Relaxed point defects in CuLaBaO4 (I4mm)

Each is one defect in a periodic cell, named by the atoms that it adds and removes. Nearby atoms may have rearranged, and its site needn't be the most stable one. Unless it was free, the lattice is the bulk crystal's, which may come from another functional.

One O vacancy (Ba12Cu12La12O47), relaxed in PBEsol:
83
Lattice="-7.7808 7.7808 0 9.7283 1.9475 -6.3246 -9.7283 -1.9475 -6.3246" pbc="T T T"
Cu -0.002 0.071 -12.57
Cu -3.892 3.879 -12.586
Ba -2.013 1.942 -10.787
Ba -5.87 5.821 -10.834
O 0.007 0.081 -10.559
O -0.006 3.81 -10.559
O -3.915 0.007 -10.411
O -3.899 3.893 -10.4
O -3.881 7.778 -10.4
O -7.81 3.882 -10.264
O 1.899 5.588 -8.392
O -9.679 6.083 -8.392
O -1.918 1.92 -8.288
O 5.85 1.93 -8.274
O -5.85 1.961 -8.274
O 1.918 1.971 -8.288
O -13.648 5.787 -8.268
O -5.826 5.82 -8.327
O -1.955 5.852 -8.327
O -9.731 1.579 -8.152
La -7.723 -0.001 -8.072
La -3.852 0.011 -8.03
La -0.018 0.025 -8.036
La -11.728 3.881 -7.993
La -7.722 3.895 -7.991
La -3.894 3.906 -8.022
La 0.018 3.866 -8.036
La 3.852 3.88 -8.031
La -3.887 7.765 -8.022
La -0.058 7.777 -7.991
O -9.726 3.986 -6.568
O 1.945 7.685 -6.568
O -11.633 5.847 -6.455
O 3.853 5.825 -6.455
O -5.802 -0.007 -6.42
O -1.92 0.002 -6.382
O -11.611 1.861 -6.39
O -7.834 1.857 -6.396
O 0 1.945 -6.395
O 3.868 1.934 -6.432
O -3.867 1.957 -6.432
O 7.835 2.033 -6.396
O -13.618 3.888 -6.368
O -5.828 3.896 -6.4
O -1.935 3.905 -6.433
O 1.921 3.888 -6.382
O 5.802 3.898 -6.42
O -3.89 5.836 -6.419
O -0.001 5.794 -6.44
Cu 1.93 5.797 -6.389
O -15.626 5.915 -6.39
Cu -9.71 5.874 -6.389
O -7.779 5.877 -6.44
O -5.845 7.766 -6.433
O -1.952 7.776 -6.4
Cu -5.827 1.933 -6.269
Cu 1.942 1.934 -6.271
Cu -1.942 1.957 -6.271
Cu 5.828 1.957 -6.269
Cu -13.616 5.845 -6.261
Cu -5.837 5.844 -6.305
Cu -1.943 5.828 -6.305
Cu -9.726 1.872 -6.245
Ba -7.715 0.001 -4.463
Ba -3.87 -0.017 -4.488
Ba -11.639 3.903 -4.51
Ba -7.807 3.902 -4.52
Ba -3.902 3.904 -4.484
Ba 3.87 3.908 -4.488
Ba -3.878 7.767 -4.484
Ba 0.026 7.77 -4.521
Ba -0.001 3.892 -4.446
Ba -7.779 7.78 -4.446
O -5.812 1.937 -4.087
O 1.972 1.934 -4.083
O -1.971 1.957 -4.083
O -5.862 5.845 -3.984
O -1.918 5.826 -3.984
O -9.699 5.843 -3.94
O -3.86 3.937 -1.944
O 0.003 0.364 -1.828
La -2.004 1.945 -1.748
La -5.781 5.843 -1.669
